Relaxed surfaces of Mg2NiTa2O8 (C2/c)

Miller indices refer to the conventional cell with roughly a = 19.0 Å, b = 6.0 Å, c = 5.2 Å, beta = 90.2°. A slab's termination, or an adsorbate's site, needn't be the most stable one. Unless it was free, the lattice is the bulk crystal's, which may come from another functional.

A (100) slab (8 Mg, 4 Ni, 32 O and 8 Ta atoms, net moment 8 μB), relaxed in r2SCAN+U:
52
Lattice="5.1314 0 0 0 5.9119 0 0 0 32.8484" pbc="T T F"
Mg 1.223 0.875 7.851
O 4.494 0.868 8.143
O 2.003 5.114 8.189
O 2.213 2.383 8.375
O 4.78 3.598 8.368
Mg 3.789 5.18 9.003
Ta 1.239 3.877 9.427
Ta 3.846 2.086 9.474
O 0.419 2.266 10.444
O 3.015 3.748 10.387
O 3.061 0.69 10.504
O 0.35 5.181 10.505
Ni 1.277 0.821 11.63
Ni 3.859 5.088 11.773
O 4.702 0.724 12.789
O 2.095 5.206 12.768
O 2.149 2.292 12.977
O 4.7 3.628 13.009
Ta 3.87 1.972 13.84
Ta 1.31 3.935 13.83
O 0.224 2.346 15.18
O 2.788 3.561 15.172
O 3.163 0.854 15.266
O 0.601 5.046 15.266
Mg 1.297 0.836 15.963
Mg 3.868 5.065 15.975
Mg 3.824 2.105 16.799
Mg 1.253 3.788 16.787
O 1.957 2.088 17.496
O 4.519 3.808 17.497
O 4.896 0.595 17.583
O 2.333 5.292 17.591
Ta 1.25 0.97 18.923
Ta 3.81 4.918 18.932
O 2.971 0.65 19.786
O 0.42 5.225 19.754
O 0.418 2.217 19.973
O 3.025 3.647 19.994
Ni 1.262 3.765 20.99
Ni 3.844 2.121 21.133
O 4.701 0.676 22.318
O 2.059 2.251 22.259
O 4.771 3.672 22.257
O 2.105 5.106 22.375
Ta 1.274 0.856 23.288
Ta 3.882 4.976 23.335
Mg 1.331 3.673 23.759
O 2.907 0.559 24.387
O 0.34 5.255 24.394
O 0.626 2.074 24.619
O 3.117 3.74 24.574
Mg 3.898 2.066 24.912

A (100) slab (8 Mg, 4 Ni, 32 O and 8 Ta atoms, net moment 8 μB), relaxed in r2SCAN+U:
52
Lattice="5.1314 0 0 0 5.9119 0 0 0 33.6733" pbc="T T F"
Ni 3.803 5.04 7.926
O 4.551 0.73 8.406
O 2.021 5.074 8.418
O 4.704 3.579 8.704
O 2.171 2.337 8.782
Ta 3.84 1.935 9.565
Ta 1.312 3.893 9.614
O 0.218 2.338 10.903
O 3.151 0.842 11.013
O 2.786 3.593 10.972
O 0.576 5.053 11.017
Mg 1.284 0.842 11.709
Mg 3.866 5.087 11.774
Mg 3.814 2.132 12.527
Mg 1.254 3.813 12.563
O 1.948 2.097 13.244
O 4.886 0.613 13.337
O 4.521 3.816 13.273
O 2.326 5.31 13.36
Ta 1.239 0.99 14.677
Ta 3.804 4.93 14.702
O 2.969 0.671 15.535
O 0.405 5.255 15.535
O 0.421 2.239 15.739
O 2.982 3.675 15.75
Ni 3.825 2.113 16.835
Ni 1.255 3.799 16.839
O 2.098 2.237 17.923
O 4.66 3.673 17.934
O 4.675 0.656 18.138
O 2.112 5.241 18.139
Ta 1.277 0.982 18.971
Ta 3.841 4.922 18.996
O 2.754 0.602 20.313
O 0.195 5.299 20.337
O 0.56 2.096 20.401
O 3.132 3.814 20.429
Mg 3.827 2.099 21.11
Mg 1.267 3.78 21.146
Mg 1.215 0.825 21.899
Mg 3.797 5.07 21.964
O 4.505 0.859 22.656
O 2.294 2.319 22.701
O 1.93 5.069 22.66
O 4.863 3.574 22.77
Ta 3.769 2.019 24.059
Ta 1.241 3.977 24.108
O 2.91 3.575 24.892
O 0.377 2.333 24.969
O 3.06 0.838 25.256
O 0.53 5.182 25.267
Ni 1.278 0.872 25.748

A (001) slab (8 Mg, 4 Ni, 32 O and 8 Ta atoms, net moment 8 μB), relaxed in r2SCAN+U:
52
Lattice="5.9119 0 0 -2.9559 9.3867 0 0 0 26.0167" pbc="T T F"
O 0.003 7.055 8.007
O 2.346 2.937 8.08
O 2.908 7.826 8.421
O -0.983 4.017 8.49
Mg -1.653 6.056 8.653
Mg 0.938 3.937 8.99
Ta 3.821 2.612 9.126
Ta 1.316 7.232 9.239
Ni 0.733 0.056 9.303
O 5.008 1.141 9.297
O 2.128 5.55 9.576
O 2.184 1.218 10.069
O -0.562 5.971 10.331
O 3.545 3.4 10.846
O 0.74 8.13 10.862
O -2.263 8.293 10.941
O 0.846 3.519 10.972
Mg 2.156 5.002 11.618
Ta 1.926 2.074 11.739
Mg -0.789 4.331 11.709
Ta -0.973 7.217 11.748
Ni 2.058 9.349 11.785
O 3.802 5.81 12.439
O 0.602 1.075 12.545
O 3.557 1.207 12.574
O 0.658 5.9 12.745
O 2.298 3.431 13.272
O -0.601 8.124 13.443
O 2.354 8.256 13.471
O -0.846 3.521 13.578
Ni -2.058 9.369 14.231
Ta 3.929 2.115 14.269
Mg 3.745 5 14.308
Ta 1.03 7.257 14.277
Mg 0.8 4.329 14.399
O 2.11 5.812 15.045
O 5.219 1.038 15.076
O 2.216 1.201 15.155
O -0.589 5.931 15.171
O 3.518 3.36 15.685
O 0.772 8.113 15.948
O 0.828 3.781 16.441
O -2.052 8.19 16.719
Ni 2.223 9.275 16.714
Ta 1.64 2.099 16.777
Ta -0.865 6.719 16.891
Mg 2.018 5.394 17.026
Mg 4.609 3.275 17.364
O 3.939 5.314 17.526
O 0.048 1.505 17.595
O 0.61 6.394 17.937
O 2.953 2.276 18.01

A (20-1) slab (12 Mg, 6 Ni, 48 O and 12 Ta atoms, net moment 12 μB), relaxed in r2SCAN+U:
78
Lattice="5.9119 0 0 -2.9559 10.7099 0 0 0 29.1536" pbc="T T F"
O 2.628 7.253 7.142
O -0.895 4.749 7.825
Ta 3.963 6.298 8.007
O -0.731 7.806 7.988
O 2.393 4.895 8.251
Mg 1.159 7.598 8.319
O 2.631 0.163 8.941
Ni 4.995 3.268 9.043
Mg -1.609 9.317 8.956
O 2.219 9.122 9.574
O 5.13 1.352 9.797
O 3.609 6.541 9.882
Ta 1.974 4.847 10.013
O 0.94 6.517 10.031
Ta 1.064 10.59 10.084
O 0.675 3.523 10.18
O 3.59 3.685 10.408
O -0.502 8.929 10.574
Mg -0.713 6.908 11.041
Mg 2.214 7.578 11.2
Ni 0.658 1.902 11.267
O 2.366 5.353 12.018
O 0.691 10.65 11.999
O 0.698 0.077 12.085
Ta 3.882 3.754 12.334
O -0.863 5.317 12.313
O -2.104 7.913 12.336
Ta -0.978 9.487 12.395
O 5.124 2.396 12.523
O 2.228 2.564 12.617
O 0.682 7.764 12.664
Mg 0.838 5.613 13.277
Ni 5.036 0.616 13.453
Mg 3.781 6.371 13.589
O 3.547 4.168 14.27
O -0.612 9.391 14.305
O 2.282 9.558 14.429
Ta 1.921 2.484 14.546
O 0.838 4.087 14.563
O 2.118 6.622 14.591
Ta 1.035 8.226 14.608
O 0.674 1.152 14.724
O 3.568 1.319 14.849
O -0.591 6.542 14.884
Mg -0.825 4.339 15.564
Ni -2.08 10.094 15.701
Mg 2.118 5.097 15.877
O 2.274 2.946 16.489
O 0.727 8.146 16.536
O -2.168 8.314 16.631
Ta 3.934 1.223 16.759
O 5.06 2.797 16.817
O 3.819 5.393 16.841
Ta -0.926 6.956 16.819
O 0.59 5.357 17.135
O 2.257 10.632 17.068
O 2.265 0.06 17.154
Ni 2.298 8.808 17.886
Mg 0.742 3.132 17.954
Mg 3.669 3.802 18.113
O 3.458 1.781 18.579
O -0.634 7.024 18.746
O 2.281 7.186 18.973
Ta 1.891 0.12 19.07
O 2.016 4.193 19.123
Ta 0.982 5.863 19.14
O -0.653 4.169 19.271
O -2.174 9.358 19.357
O 0.737 1.588 19.58
Ni -2.039 7.442 20.111
Mg 4.565 1.393 20.197
O 0.324 10.547 20.212
Mg 1.797 3.111 20.835
O 0.563 5.815 20.903
Ta -1.007 4.412 21.146
O 3.687 2.904 21.166
O 3.851 5.96 21.328
O 0.328 3.457 22.012

A (31-1) slab (16 Mg, 8 Ni, 64 O and 16 Ta atoms, net moment 16 μB), relaxed in r2SCAN+U:
104
Lattice="7.8283 0 0 1.148 11.0509 0 0 0 29.7952" pbc="T T F"
O 1.894 4.699 7.728
O 7.141 3.399 8.331
Mg 3.244 5.827 8.681
Mg 5.713 7.34 8.748
O 6.502 9.194 8.774
O 5.164 5.38 9.009
O 3.838 7.749 9.028
O 4.393 2.469 9.057
Ta 1.019 3.872 9.106
O 1.599 2.169 9.612
Ta 5.71 3.588 9.602
Ni 3.227 1.099 9.784
O 3.179 10.572 10.003
O 2.192 5.143 10.177
O 1.424 8.234 10.2
Ni 0.393 0.826 10.445
O 6.831 7.176 10.414
O 7.578 4.605 10.547
Ta 3.187 8.766 10.539
Ta 7.004 9.127 10.51
Mg 0.8 6.451 10.707
O 6.518 2.074 10.79
O 8.179 10.493 10.979
Mg 5.638 6.012 11.348
O 5.357 9.421 11.391
O 4.954 4.105 11.463
O 3.888 6.973 11.627
O 3.761 1.438 11.683
Mg 3.108 4.899 11.865
O 0.948 0.87 12.358
Ta 5.557 1.954 12.449
Mg 8.003 4.38 12.547
O 2.617 8.984 12.491
O 1.317 6.266 12.611
O 1.947 3.508 12.708
Ni 8.851 10.278 12.911
Ta 2.417 1.664 13.11
O 6.595 5.871 13.072
O 7.524 8.636 13.096
O 5.939 0.337 13.214
O 6.784 3.1 13.424
Ta 3.276 7.428 13.498
Ni 5.808 9.792 13.537
O 3.667 5.503 13.768
O 4.256 2.679 13.893
Mg 5.388 4.558 13.963
Ta 7.896 7.017 13.953
O 3.078 0.02 14.11
O 4.752 8.198 14.26
Mg 2.434 4.204 14.628
O 1.839 7.522 14.832
O 1.683 2.073 14.929
O 0.566 4.888 14.866
O 1.558 10.49 14.963
Mg 7.643 2.756 15.167
O 6.473 9.814 15.536
O 6.999 6.941 15.685
Mg 4.689 2.403 15.832
Ta 3.329 10.994 15.842
O 5.821 4.281 15.902
O 6.41 1.457 16.027
Ni 5.417 8.219 16.258
Ta 7.95 10.584 16.297
O 3.294 3.86 16.371
O 4.138 6.623 16.581
O 3.482 1.089 16.724
Ta 7.66 5.297 16.685
O 3.702 9.375 16.699
Ni 2.374 7.733 16.885
O 8.13 3.452 17.087
O 0.932 0.695 17.184
Mg 2.075 2.581 17.248
Ta 4.52 5.007 17.347
O 8.608 9.028 17.304
O 1.301 6.091 17.437
Mg 6.969 2.062 17.93
O 6.316 5.523 18.112
O 7.337 11.039 18.168
O 5.123 2.855 18.332
Mg 4.439 0.949 18.447
O 5.868 8.591 18.404
O 3.047 7.519 18.817
O 3.559 4.887 19.005
Mg 1.449 0.51 19.088
O 2.499 2.356 19.248
Ta 4.221 8.885 19.285
Ta 8.038 9.246 19.257
Ni 1.856 6.134 19.351
O 4.394 10.836 19.382
O 7.885 1.817 19.618
O 1.973 9.777 19.596
O 8.046 7.44 19.792
Ni 6.851 5.861 20.011
Ta 4.367 3.373 20.193
O 0.65 4.791 20.184
Ta 1.23 3.089 20.689
O 5.684 4.491 20.738
O 4.913 1.581 20.787
O 7.387 10.263 20.767
O 4.723 8.817 21.021
Mg 5.512 10.671 21.047
Mg 6.833 1.133 21.114
O 2.937 3.562 21.464
O 0.355 2.262 22.067
